Relaxed structures: Cmcm HfSi2(010) on P63/mmc V2AlC(0001)

5 cells of HfSi2(010) on 9 of V2AlC(0001), with [101] along [1-100]; the film is strained by +0.6% and −3.2% in the plane and +1.4% along its normal. The learned potential PET-MAD placed the film on the substrate, for up to three pairs of terminations. DFT then relaxed up to 6 Å on each side of the interface, with the rest of the substrate held and the rest of the film rigid, and the same atoms of each slab alone.

The interface (18 Al, 18 C, 20 Hf, 40 Si and 36 V atoms), relaxed in r2SCAN+rVV10:
132
Lattice="0 4.9878 0 -12.9588 -2.4939 0 0 0 40.32" pbc="T T F"
Al -12.957 -0.827 7.124
Al -10.078 -0.827 7.124
Al -7.198 -0.827 7.124
Al -4.318 -0.827 7.124
Al -11.517 1.667 7.124
Al -8.638 1.667 7.124
Al -5.758 1.667 7.124
Al -2.878 1.667 7.124
Al -1.438 4.161 7.124
V -11.518 -1.661 9.328
V -8.639 -1.661 9.328
V -10.078 0.833 9.328
V -7.199 0.833 9.328
V -4.319 0.833 9.328
V -1.439 0.833 9.328
V -5.759 3.327 9.328
V -2.879 3.327 9.328
V 0.001 3.327 9.328
C -11.519 0.003 10.452
C -8.639 0.004 10.452
C -5.759 0.004 10.452
C -2.88 0.004 10.452
C 0 0.004 10.452
C -10.079 2.497 10.452
C -7.199 2.497 10.452
C -4.319 2.497 10.452
C -1.44 2.497 10.452
V -10.079 -0.829 11.584
V -7.199 -0.829 11.584
V -4.319 -0.829 11.584
V -11.518 1.665 11.584
V -8.639 1.665 11.584
V -5.759 1.665 11.584
V -2.879 1.665 11.584
V 0 1.665 11.584
V -1.44 4.159 11.584
Al -11.519 -1.663 13.732
Al -8.639 -1.663 13.732
Al -10.079 0.831 13.732
Al -7.199 0.831 13.732
Al -4.32 0.831 13.732
Al -1.44 0.831 13.732
Al -5.759 3.325 13.732
Al -2.88 3.325 13.732
Al 0 3.325 13.732
V -10.069 -0.828 15.885
V -7.208 -0.827 15.887
V -11.514 1.657 15.886
V -8.639 1.667 15.897
V -5.761 1.657 15.89
V -2.875 1.664 15.883
V -0.012 1.661 15.879
V -4.306 4.157 15.881
V -1.443 4.159 15.882
C -11.503 -0.016 16.972
C -8.639 0.018 17.013
C -5.774 -0.015 16.974
C -2.899 0.014 17.014
C -0.033 -0.006 16.993
C -10.083 2.507 17.028
C -7.199 2.508 17.029
C -4.287 2.489 16.996
C -1.419 2.508 17.013
V -11.584 -1.691 18.091
V -8.648 -1.634 18.115
V -12.882 0.806 18.148
V -1.514 0.857 18.14
V -5.701 3.296 18.091
V -2.808 3.351 18.134
V -10.058 0.835 18.179
V -7.217 0.834 18.181
V -4.393 0.807 18.155
Si -11.191 -0.419 20.035
Si -6.041 -0.413 20.036
Si -8.618 1.973 20.024
Si -3.366 1.973 20.016
Si -0.908 4.472 20.018
Hf -3.461 -0.486 20.907
Hf -8.616 -0.446 20.923
Hf -11.22 2.017 20.906
Hf -6.013 2.018 20.907
Hf -0.815 2.007 20.904
Si -12.505 -1.729 23.024
Si -9.914 -1.718 23.016
Si -12.505 0.769 23.018
Si -9.915 0.781 23.026
Si -7.319 0.78 23.024
Si -4.727 0.769 23.023
Si -2.139 0.77 23.018
Si -7.32 3.27 23.022
Si -4.729 3.26 23.02
Si -2.136 3.264 23.023
Hf -11.209 -0.475 25.152
Hf -6.025 -0.475 25.152
Hf -8.617 2.019 25.152
Hf -3.434 2.019 25.152
Hf -0.842 4.513 25.152
Si -8.616 -0.475 25.944
Si -3.432 -0.475 25.944
Si -11.208 2.019 25.944
Si -6.024 2.019 25.944
Si -0.841 2.019 25.944
Si -12.501 -1.72 27.499
Si -9.909 0.774 27.499
Si -4.726 0.774 27.499
Si -7.318 3.268 27.499
Si -2.134 3.268 27.499
Hf -9.911 -1.72 28.291
Hf -12.502 0.773 28.291
Hf -7.319 0.773 28.291
Hf -2.135 0.773 28.291
Hf -4.727 3.267 28.291
Si -11.206 -0.472 30.412
Si -8.615 -0.47 30.407
Si -6.023 -0.472 30.412
Si -3.432 -0.47 30.407
Si -11.207 2.024 30.407
Si -8.614 2.022 30.412
Si -6.024 2.024 30.407
Si -3.431 2.022 30.412
Si -0.84 2.024 30.407
Si -0.839 4.516 30.412
Hf -12.505 -1.72 32.493
Hf -9.913 0.774 32.493
Hf -4.729 0.774 32.493
Hf -7.321 3.268 32.493
Hf -2.138 3.268 32.493
Si -9.913 -1.72 33.224
Si -12.505 0.774 33.224
Si -7.321 0.773 33.224
Si -2.138 0.773 33.224
Si -4.729 3.267 33.224

The strained slab of Cmcm HfSi2(010) alone (20 Hf and 40 Si atoms), relaxed in r2SCAN+rVV10:
60
Lattice="0 4.9878 0 -12.9588 -2.4939 0 0 0 26.88" pbc="T T F"
Si -11.21 -0.468 6.932
Si -6.026 -0.468 6.932
Si -8.618 2.026 6.933
Si -3.435 2.026 6.933
Si -0.843 4.52 6.932
Hf -8.618 -0.468 7.646
Hf -3.435 -0.468 7.646
Hf -11.21 2.026 7.646
Hf -6.026 2.026 7.646
Hf -0.843 2.026 7.646
Si -9.913 -1.716 9.746
Si -12.505 0.778 9.746
Si -7.322 0.778 9.746
Si -2.138 0.778 9.746
Si -4.73 3.272 9.746
Si -12.506 -1.716 9.75
Si -9.914 0.778 9.75
Si -4.73 0.778 9.75
Si -7.322 3.272 9.75
Si -2.139 3.272 9.75
Hf -11.209 -0.469 11.87
Hf -6.025 -0.47 11.87
Hf -8.617 2.024 11.87
Hf -3.434 2.024 11.87
Hf -0.842 4.518 11.87
Si -8.616 -0.47 12.663
Si -3.432 -0.47 12.663
Si -11.208 2.024 12.663
Si -6.024 2.024 12.663
Si -0.841 2.024 12.663
Si -12.501 -1.715 14.217
Si -9.909 0.779 14.217
Si -4.726 0.779 14.217
Si -7.318 3.273 14.217
Si -2.134 3.273 14.217
Hf -9.911 -1.715 15.009
Hf -12.502 0.779 15.009
Hf -7.319 0.778 15.009
Hf -2.135 0.778 15.009
Hf -4.727 3.272 15.009
Si -11.206 -0.467 17.13
Si -8.615 -0.465 17.125
Si -6.023 -0.467 17.13
Si -3.432 -0.465 17.125
Si -11.207 2.029 17.125
Si -8.614 2.027 17.13
Si -6.024 2.029 17.125
Si -3.431 2.027 17.13
Si -0.84 2.029 17.125
Si -0.839 4.521 17.13
Hf -12.505 -1.715 19.212
Hf -9.913 0.779 19.212
Hf -4.729 0.779 19.212
Hf -7.321 3.273 19.212
Hf -2.138 3.273 19.212
Si -9.913 -1.715 19.943
Si -12.505 0.779 19.943
Si -7.321 0.779 19.943
Si -2.138 0.779 19.943
Si -4.729 3.272 19.943

The interface (18 Al, 18 C, 20 Hf, 40 Si and 36 V atoms), relaxed in r2SCAN+rVV10:
132
Lattice="0 4.9878 0 -12.9588 -2.4939 0 0 0 38.4" pbc="T T F"
Al -12.957 -0.827 6.535
Al -10.078 -0.827 6.535
Al -7.198 -0.827 6.535
Al -4.318 -0.827 6.535
Al -11.517 1.667 6.535
Al -8.638 1.667 6.535
Al -5.758 1.667 6.535
Al -2.878 1.667 6.535
Al -1.438 4.161 6.535
V -11.518 -1.661 8.739
V -8.639 -1.661 8.739
V -10.078 0.833 8.739
V -7.199 0.833 8.739
V -4.319 0.833 8.739
V -1.439 0.833 8.739
V -5.759 3.327 8.739
V -2.879 3.327 8.739
V 0.001 3.327 8.739
C -11.519 0.003 9.863
C -8.639 0.004 9.863
C -5.759 0.004 9.863
C -2.88 0.004 9.863
C 0 0.004 9.863
C -10.079 2.497 9.863
C -7.199 2.497 9.863
C -4.319 2.497 9.863
C -1.44 2.497 9.863
V -10.079 -0.829 10.995
V -7.199 -0.829 10.995
V -4.319 -0.829 10.995
V -11.518 1.665 10.995
V -8.639 1.665 10.995
V -5.759 1.665 10.995
V -2.879 1.665 10.995
V 0 1.665 10.995
V -1.44 4.159 10.995
Al -11.519 -1.663 13.143
Al -8.639 -1.663 13.143
Al -10.079 0.831 13.143
Al -7.199 0.831 13.143
Al -4.32 0.831 13.143
Al -1.44 0.831 13.143
Al -5.759 3.325 13.143
Al -2.88 3.325 13.143
Al 0 3.325 13.143
V -12.935 -0.825 15.344
V -10.094 -0.842 15.297
V -7.185 -0.844 15.283
V -11.545 1.671 15.346
V -8.642 1.669 15.271
V -5.762 1.674 15.283
V -2.88 1.669 15.271
V -4.337 4.146 15.282
V -1.429 4.145 15.294
C -8.638 -0.016 16.374
C -5.76 -0.01 16.4
C -2.884 -0.016 16.372
C -10.057 2.507 16.401
C -7.196 2.499 16.381
C -4.329 2.498 16.38
C -1.467 2.508 16.4
C -11.532 -0.001 16.47
C -12.95 2.494 16.467
V -10.046 0.822 17.449
V -7.212 0.824 17.434
V -4.308 0.824 17.439
V -1.476 0.821 17.448
V -8.6 3.301 17.581
V -2.925 3.304 17.574
V -11.436 -1.667 17.66
V -5.761 3.302 17.655
V -0.086 3.322 17.651
Si -9.809 -0.457 19.556
Si -7.022 -0.452 19.562
Si -4.513 -0.454 19.564
Si -9.755 2.024 19.59
Si -7.015 2.032 19.594
Si -4.534 2.032 19.601
Si -1.807 2.02 19.583
Si -1.744 4.526 19.555
Si -12.282 -0.449 19.715
Si -12.227 2.047 19.715
Hf -8.377 3.288 21.651
Hf -3.172 3.283 21.655
Hf -10.946 0.799 21.797
Hf -5.775 0.795 21.77
Hf -0.602 0.794 21.795
Si -8.356 0.796 22.52
Si -3.194 0.791 22.523
Si -5.775 3.287 22.53
Si -10.963 -1.694 22.555
Si -0.586 3.287 22.556
Si -12.255 -0.454 24.122
Si -7.075 -0.455 24.085
Si -9.654 2.04 24.093
Si -4.477 2.039 24.085
Si -1.897 4.533 24.098
Hf -9.663 -0.454 24.861
Hf -4.48 -0.454 24.861
Hf -12.255 2.04 24.861
Hf -7.072 2.04 24.861
Hf -1.888 2.04 24.861
Si -10.958 -1.702 26.976
Si -10.96 0.791 26.977
Si -8.366 0.792 26.976
Si -5.777 0.791 26.977
Si -3.183 0.792 26.976
Si -0.593 0.791 26.977
Si -8.368 3.285 26.977
Si -5.774 3.286 26.976
Si -3.185 3.285 26.977
Si -0.591 3.285 26.976
Hf -12.256 -0.456 29.063
Hf -7.073 -0.456 29.063
Hf -9.664 2.038 29.063
Hf -4.481 2.037 29.063
Hf -1.889 4.532 29.063
Si -9.664 -0.458 29.933
Si -4.481 -0.458 29.933
Si -12.256 2.036 29.933
Si -7.072 2.036 29.933
Si -1.889 2.036 29.933
Si -10.964 0.791 31.697
Si -5.78 0.791 31.697
Si -0.597 0.791 31.697
Si -8.372 3.285 31.697
Si -3.189 3.285 31.697
Hf -10.962 -1.703 31.954
Hf -8.371 0.791 31.954
Hf -3.187 0.791 31.954
Hf -5.779 3.285 31.954
Hf -0.595 3.285 31.954

The strained slab of Cmcm HfSi2(010) alone (20 Hf and 40 Si atoms), relaxed in r2SCAN+rVV10:
60
Lattice="0 4.9878 0 -12.9588 -2.4939 0 0 0 25.6" pbc="T T F"
Si -12.271 -0.483 6.602
Si -9.678 -0.482 6.606
Si -7.085 -0.483 6.602
Si -4.497 -0.482 6.607
Si -12.272 2.012 6.607
Si -9.678 2.012 6.601
Si -7.086 2.011 6.607
Si -4.496 2.011 6.601
Si -1.902 2.011 6.607
Si -1.901 4.506 6.601
Hf -10.974 0.765 8.82
Hf -5.79 0.764 8.822
Hf -0.607 0.764 8.822
Hf -8.382 3.258 8.821
Hf -3.199 3.258 8.82
Si -10.974 -1.73 9.484
Si -8.382 0.764 9.484
Si -3.199 0.765 9.485
Si -5.79 3.258 9.485
Si -0.607 3.258 9.485
Si -12.27 -0.482 11.073
Si -7.086 -0.482 11.073
Si -9.678 2.012 11.073
Si -4.495 2.012 11.073
Si -1.903 4.505 11.073
Hf -9.678 -0.482 11.868
Hf -4.495 -0.482 11.868
Hf -12.27 2.012 11.868
Hf -7.086 2.012 11.868
Hf -1.903 2.012 11.868
Si -10.973 -1.73 13.983
Si -10.975 0.763 13.984
Si -8.381 0.763 13.983
Si -5.791 0.763 13.984
Si -3.197 0.763 13.983
Si -0.608 0.763 13.984
Si -8.383 3.257 13.984
Si -5.789 3.257 13.983
Si -3.2 3.257 13.984
Si -0.606 3.257 13.983
Hf -12.271 -0.484 16.07
Hf -7.087 -0.484 16.07
Hf -9.679 2.009 16.07
Hf -4.496 2.009 16.07
Hf -1.904 4.503 16.07
Si -9.679 -0.486 16.94
Si -4.495 -0.486 16.94
Si -12.271 2.008 16.94
Si -7.087 2.008 16.94
Si -1.903 2.008 16.94
Si -10.979 0.763 18.703
Si -5.795 0.763 18.703
Si -0.612 0.763 18.703
Si -8.387 3.257 18.703
Si -3.204 3.257 18.703
Hf -10.977 -1.731 18.961
Hf -8.385 0.763 18.961
Hf -3.202 0.763 18.961
Hf -5.794 3.257 18.961
Hf -0.61 3.257 18.961

The interface (18 Al, 18 C, 20 Hf, 40 Si and 36 V atoms), relaxed in r2SCAN+rVV10:
132
Lattice="0 4.9878 0 -12.9588 -2.4939 0 0 0 40.32" pbc="T T F"
Al -12.957 -0.827 7.213
Al -10.078 -0.827 7.213
Al -7.198 -0.827 7.213
Al -4.318 -0.827 7.213
Al -11.517 1.667 7.213
Al -8.638 1.667 7.213
Al -5.758 1.667 7.213
Al -2.878 1.667 7.213
Al -1.438 4.161 7.213
V -11.518 -1.661 9.417
V -8.639 -1.661 9.417
V -10.078 0.833 9.417
V -7.199 0.833 9.417
V -4.319 0.833 9.417
V -1.439 0.833 9.417
V -5.759 3.327 9.417
V -2.879 3.327 9.417
V 0.001 3.327 9.417
C -11.519 0.003 10.541
C -8.639 0.004 10.541
C -5.759 0.004 10.541
C -2.88 0.004 10.541
C 0 0.004 10.541
C -10.079 2.497 10.541
C -7.199 2.497 10.541
C -4.319 2.497 10.541
C -1.44 2.497 10.541
V -10.079 -0.829 11.673
V -7.199 -0.829 11.673
V -4.319 -0.829 11.673
V -11.518 1.665 11.673
V -8.639 1.665 11.673
V -5.759 1.665 11.673
V -2.879 1.665 11.673
V 0 1.665 11.673
V -1.44 4.159 11.673
Al -11.519 -1.663 13.821
Al -8.639 -1.663 13.821
Al -10.079 0.831 13.821
Al -7.199 0.831 13.821
Al -4.32 0.831 13.821
Al -1.44 0.831 13.821
Al -5.759 3.325 13.821
Al -2.88 3.325 13.821
Al 0 3.325 13.821
V -10.065 -0.85 15.934
V -7.215 -0.849 15.937
V -11.534 1.665 15.931
V -5.748 1.667 15.935
V -8.638 1.663 15.959
V -0.042 1.664 15.979
V -4.283 4.159 15.984
V -1.468 4.167 16.05
V -2.856 1.673 16.052
C -11.507 -0.013 17.017
C -5.776 -0.011 17.025
C -8.64 -0.023 17.06
C -0.025 0.004 17.123
C -10.053 2.485 17.076
C -7.231 2.485 17.079
C -4.301 2.501 17.134
C -2.867 0.029 17.209
C -1.457 2.522 17.208
V -11.496 -1.694 18.118
V -10.077 0.789 18.145
V -5.794 3.299 18.128
V -12.871 0.824 18.202
V -7.205 0.801 18.157
V -4.408 0.818 18.203
V -8.645 -1.613 18.308
V -1.422 0.896 18.383
V -2.903 3.389 18.386
Si -11.33 1.741 20.011
Si -5.959 1.752 20.022
Hf -8.653 1.468 20.645
Hf -11.217 -0.74 20.684
Hf -6.074 -0.736 20.71
Hf -3.372 1.462 20.73
Hf -0.958 3.968 20.717
Si -8.64 -1.014 21.428
Si -0.807 1.483 21.386
Si -3.506 3.958 21.409
Si -12.346 2.607 22.67
Si -7.171 2.597 22.662
Si -9.99 0.372 22.787
Si -4.783 0.366 22.83
Si -2.141 2.708 22.918
Hf -12.506 0.18 23.731
Hf -7.349 0.177 23.716
Hf -2.099 0.222 23.703
Hf -9.833 2.808 23.716
Hf -4.7 2.811 23.738
Si -11.186 -1.008 25.829
Si -8.592 -1.007 25.828
Si -6.002 -1.008 25.829
Si -11.184 1.487 25.828
Si -8.594 1.486 25.829
Si -6 1.487 25.828
Si -3.41 1.486 25.829
Si -0.817 1.487 25.828
Si -3.408 3.981 25.828
Si -0.818 3.98 25.829
Hf -12.483 -2.254 27.944
Hf -9.891 0.24 27.944
Hf -4.708 0.24 27.944
Hf -7.299 2.734 27.944
Hf -2.116 2.734 27.944
Si -12.482 0.239 28.737
Si -7.298 0.239 28.737
Si -2.115 0.239 28.737
Si -9.89 2.733 28.737
Si -4.707 2.733 28.737
Si -11.187 -1.006 30.306
Si -6.003 -1.006 30.306
Si -8.595 1.488 30.306
Si -3.411 1.488 30.306
Si -0.819 3.982 30.306
Hf -8.595 -1.006 31.009
Hf -11.186 1.488 31.009
Hf -6.003 1.488 31.009
Hf -0.819 1.488 31.009
Hf -3.411 3.982 31.009
Si -12.484 -2.25 33.178
Si -12.477 0.24 33.167
Si -9.893 0.244 33.178
Si -7.294 0.24 33.167
Si -4.709 0.244 33.178
Si -2.11 0.24 33.167
Si -9.886 2.734 33.167
Si -7.301 2.738 33.178
Si -4.702 2.734 33.167
Si -2.117 2.738 33.178

The strained slab of Cmcm HfSi2(010) alone (20 Hf and 40 Si atoms), relaxed in r2SCAN+rVV10:
60
Lattice="0 4.9878 0 -12.9588 -2.4939 0 0 0 26.88" pbc="T T F"
Si -11.173 1.458 6.791
Si -6.037 1.518 6.792
Hf -8.605 1.488 7.619
Hf -11.179 -1.033 7.67
Hf -6.031 -0.979 7.671
Hf -3.525 1.536 7.721
Hf -0.726 3.933 7.72
Si -0.825 1.45 8.339
Si -3.426 4.019 8.339
Si -8.605 -1.006 8.419
Si -10.026 0.382 9.683
Si -4.84 0.384 9.708
Si -12.369 2.591 9.708
Si -7.183 2.593 9.683
Si -2.125 2.735 9.852
Hf -12.516 0.153 10.701
Hf -7.377 0.164 10.692
Hf -2.125 0.241 10.667
Hf -9.832 2.811 10.692
Hf -4.693 2.822 10.701
Si -11.197 -1.007 12.795
Si -8.603 -1.006 12.794
Si -6.013 -1.007 12.795
Si -11.195 1.487 12.794
Si -8.605 1.487 12.795
Si -6.011 1.487 12.794
Si -3.422 1.487 12.795
Si -0.828 1.487 12.794
Si -3.42 3.981 12.794
Si -0.83 3.981 12.795
Hf -12.494 -2.253 14.911
Hf -9.903 0.24 14.911
Hf -4.719 0.24 14.911
Hf -7.311 2.734 14.911
Hf -2.127 2.734 14.911
Si -12.493 0.24 15.703
Si -7.31 0.24 15.703
Si -2.126 0.24 15.703
Si -9.902 2.734 15.703
Si -4.718 2.734 15.703
Si -11.198 -1.005 17.272
Si -6.014 -1.005 17.272
Si -8.606 1.489 17.272
Si -3.423 1.489 17.272
Si -0.831 3.983 17.272
Hf -8.606 -1.005 17.975
Hf -11.198 1.489 17.975
Hf -6.014 1.489 17.975
Hf -0.831 1.489 17.975
Hf -3.422 3.982 17.975
Si -12.496 -2.249 20.144
Si -12.489 0.241 20.133
Si -9.904 0.245 20.144
Si -7.305 0.241 20.133
Si -4.721 0.245 20.144
Si -2.122 0.241 20.133
Si -9.897 2.735 20.133
Si -7.312 2.739 20.144
Si -4.713 2.735 20.133
Si -2.129 2.739 20.144
